Relaxed structures: P21/c La2SiO5(100) on P2/c GdTaO4(010)

1 cell of La2SiO5(100) on 2 of GdTaO4(010), with [001] along [101]; the film is strained by +4.8% and −1.4% in the plane and −1.6% along its normal. The learned potential PET-MAD placed the film on the substrate, for up to three pairs of terminations. DFT then relaxed up to 6 Å on each side of the interface, with the rest of the substrate held and the rest of the film rigid, and the same atoms of each slab alone.

The strained slab of P21/c La2SiO5(100) alone (24 La, 60 O and 12 Si atoms), relaxed in r2SCAN+rVV10:
96
Lattice="-4.522 5.2896 0 -5.7599 -5.2896 0 0 0 38.4" pbc="T T F"
O -3.502 -0.318 7.236
La -6.345 -4.464 7.322
O -4.551 -2.952 7.324
O -9.178 -0.697 7.255
La -4.846 1.545 7.351
O -6.447 -0.133 7.506
Si -3.556 -1.818 7.902
O -7.681 -2.634 7.972
Si -7.748 -0.973 7.982
O -6.46 3.11 7.95
O -3.905 -1.768 9.537
O -0.83 0.526 9.547
O -7.795 -0.657 9.619
O -4.564 1.767 9.575
La -6.067 3.602 10.414
La -2.38 2.262 10.464
La -4.553 -4.065 10.622
La -5.497 -0.223 10.6
O -6.073 -2.396 11.495
O -6.904 1.592 11.479
O -2.964 0.052 11.583
O -3.899 3.973 11.592
O -5.096 0.006 13.043
Si -9.441 -0.839 13.141
Si -3.46 -0.1 13.136
O -9.376 0.809 13.062
O -3.254 -1.617 13.739
O -7.977 -1.231 13.755
La -5.76 -2.322 13.919
La -6.996 1.244 13.92
O -2.727 0.962 14.094
O -4.781 3.769 14.097
O -4.107 -3.38 15.654
O -6.158 -0.572 15.658
La -1.89 -0.857 15.833
La -3.123 2.709 15.835
O -6.67 -3.672 16.001
O -5.63 2.006 16.015
Si -5.205 -4.064 16.612
Si -5.424 0.489 16.615
O -9.786 -0.423 16.691
O -3.788 0.381 16.709
O -5.014 -3.614 18.175
O -5.881 0.324 18.178
O -1.955 -1.181 18.253
O -2.837 2.768 18.251
La -6.528 -1.866 19.246
La -3.441 0.534 19.162
La -7.353 2.089 19.246
La -4.269 4.489 19.161
O -4.317 -1.484 20.15
O -7.957 -0.144 20.155
O -1.259 0.945 20.231
O -4.913 2.296 20.226
O -6.764 -2.246 21.715
O -7.006 2.241 21.696
Si -6.829 -3.894 21.793
Si -5.37 2.135 21.789
O -5.365 -4.286 22.408
O -5.164 0.618 22.391
La -4.385 -1.811 22.573
La -7.671 -0.087 22.572
O -2.17 0.714 22.75
O -4.637 3.197 22.746
O -6.017 -1.146 24.307
O -8.068 1.663 24.31
La -0.511 -0.346 24.488
La -3.8 1.378 24.486
O -8.581 -1.437 24.654
O -3.018 -1.049 24.668
O -7.174 -3.478 25.344
Si -2.812 -2.567 25.268
Si -7.115 -1.83 25.265
O -5.698 2.616 25.362
O -3.31 -2.726 26.815
O -6.895 -1.35 26.808
O -3.889 1.031 26.914
O -4.73 5.016 26.902
La -1.726 1.389 27.784
La -5.297 2.846 27.803
La -8.417 0.363 27.939
La -4.734 -0.981 27.989
O -3.001 3.287 28.772
O -5.452 -3.197 28.875
O -2.378 -0.9 28.85
O -6.229 0.86 28.851
Si -8.804 -1.698 30.412
O -8.889 -0.043 30.43
Si -2.715 -0.857 30.489
O -4.331 -0.497 30.457
O -4.339 2.736 30.878
O -1.721 0.289 31.046
La -5.682 -3.497 31.102
O -2.735 -2.36 31.142
O -7.369 -1.985 31.121
La -5.935 1.068 31.081
